Relaxed structures from a DFT study of the reaction H* + H* → H2(g) (recombinative desorption) at the two atoms of one dimer (Si-H and Ge-H) on H-covered Si0.75Ge0.25(001)-2×1, strained to the lattice of Si (−1.0%)

They can include metastable forms and reference structures, such as a clean host or a free molecule. Learned potentials proposed many of the starting structures, and made any amorphous part.

A slab (Ge28H48Si84), relaxed in r2SCAN+rVV10 with the first 64 atoms held:
160
Lattice="15.3748 0 0 0 15.3748 0 0 0 25" pbc="T T F"
H 1.922 0.796 6.033
H 5.766 0.796 6.033
H 9.609 0.796 6.033
H 13.453 0.758 6
H 1.922 3.047 6.033
H 5.766 3.047 6.033
H 9.609 3.047 6.033
H 13.453 3.085 6
H 1.922 4.64 6.033
H 5.766 4.64 6.033
H 9.609 4.602 6
H 13.453 4.602 6
H 1.922 6.891 6.033
H 5.766 6.891 6.033
H 9.609 6.929 6
H 13.453 6.929 6
H 1.922 8.446 6
H 5.766 8.483 6.033
H 9.609 8.483 6.033
H 13.453 8.483 6.033
H 5.766 10.735 6.033
H 9.609 10.735 6.033
H 13.453 10.735 6.033
H 1.922 10.773 6
H 1.922 12.327 6.033
H 5.766 12.327 6.033
H 9.609 12.327 6.033
H 13.453 12.327 6.033
H 1.922 14.579 6.033
H 5.766 14.579 6.033
H 9.609 14.579 6.033
H 13.453 14.579 6.033
Si 1.922 1.922 7.009
Si 5.766 1.922 7.009
Si 9.609 1.922 7.009
Ge 13.453 1.922 7.009
Si 1.922 5.766 7.009
Si 5.766 5.766 7.009
Ge 9.609 5.766 7.009
Ge 13.453 5.766 7.009
Ge 1.922 9.609 7.009
Si 5.766 9.609 7.009
Si 9.609 9.609 7.009
Si 13.453 9.609 7.009
Si 1.922 13.453 7.009
Si 5.766 13.453 7.009
Si 9.609 13.453 7.009
Si 13.453 13.453 7.009
Si 0 1.922 8.391
Ge 3.844 1.922 8.391
Si 7.687 1.922 8.391
Si 11.531 1.922 8.391
Ge 0 5.766 8.391
Si 3.844 5.766 8.391
Si 7.687 5.766 8.391
Si 11.531 5.766 8.391
Si 0 9.609 8.391
Si 3.844 9.609 8.391
Si 7.687 9.609 8.391
Si 11.531 9.609 8.391
Ge 0 13.453 8.391
Ge 3.844 13.453 8.391
Si 7.687 13.453 8.391
Si 11.531 13.453 8.391
Si 7.633 3.846 9.74
Si 11.576 3.844 9.74
Si 7.681 11.53 9.741
Si 11.545 11.531 9.742
Si 7.657 0 9.759
Ge 11.563 -0.001 9.793
Si 15.347 0.025 9.778
Si 15.345 3.818 9.775
Si 3.858 3.868 9.769
Si 0.004 7.713 9.765
Si 3.866 7.69 9.752
Ge 7.654 7.686 9.795
Ge 11.546 7.689 9.78
Si 3.855 11.508 9.762
Si 15.371 11.506 9.764
Ge 3.873 15.371 9.842
Si 9.611 11.528 11.048
Si 1.883 0.006 11.106
Si 1.914 3.844 11.062
Ge 9.603 3.847 11.062
Si 1.933 7.691 11.062
Si 9.61 7.693 11.127
Si 1.926 11.522 11.066
Si 9.577 15.372 11.082
Si 13.485 0.009 11.24
Si 5.755 3.847 11.179
Si 13.447 3.808 11.195
Si 5.725 7.688 11.212
Ge 13.494 7.713 11.248
Ge 13.457 11.535 11.216
Ge 5.774 11.552 11.211
Si 5.809 15.353 11.245
Si 1.909 1.938 12.4
Si 9.605 1.903 12.411
Si 1.906 5.765 12.384
Si 9.626 5.777 12.434
Si 1.923 9.605 12.395
Si 9.627 9.629 12.408
Si 1.921 13.444 12.395
Si 9.593 13.443 12.375
Ge 5.738 1.933 12.637
Si 13.422 1.92 12.626
Ge 5.731 5.759 12.639
Si 13.494 13.477 12.632
Ge 13.463 5.721 12.666
Ge 5.769 9.588 12.677
Si 13.463 9.631 12.688
Si 5.785 13.469 12.667
Ge 0.071 1.938 13.926
Si 11.418 1.915 13.889
Si 3.694 1.952 13.903
Si 11.42 5.743 13.928
Si 0.135 5.764 13.918
Si 3.687 5.762 13.903
Si 0.118 9.613 13.902
Si 3.707 9.581 13.916
Si 7.835 9.622 13.923
Si 11.437 9.633 13.905
Si 0.117 13.44 13.899
Si 7.813 13.436 13.9
Si 3.742 13.457 13.875
Ge 11.447 13.461 13.89
Ge 7.794 1.901 13.959
Ge 7.797 5.796 13.962
Si 10.823 0.018 15.141
Si 3.121 3.856 15.144
Si 0.703 7.693 15.13
Si 3.106 7.674 15.137
Si 0.692 11.529 15.135
Si 8.419 11.537 15.139
Si 10.823 11.526 15.144
Si 0.687 15.347 15.142
Ge 3.127 0.002 15.155
Si 10.883 3.823 15.152
Si 0.724 3.873 15.172
Si 8.412 7.742 15.188
Ge 10.852 7.698 15.181
Ge 3.135 11.533 15.158
Si 8.424 15.319 15.161
Ge 8.449 3.843 15.255
H 11.386 0.013 16.524
H 11.483 3.8 16.518
H 3.696 3.856 16.521
H 0.149 7.693 16.516
H 3.655 7.664 16.525
H 0.138 11.528 16.521
H 7.871 11.547 16.528
H 11.371 11.539 16.533
H 0.141 15.332 16.53
H 0.177 3.887 16.56
H 11.435 7.715 16.601
H 7.869 7.761 16.577
H 3.701 11.552 16.585
H 7.888 15.292 16.553
H 3.699 15.37 16.579
H 7.906 3.839 16.691
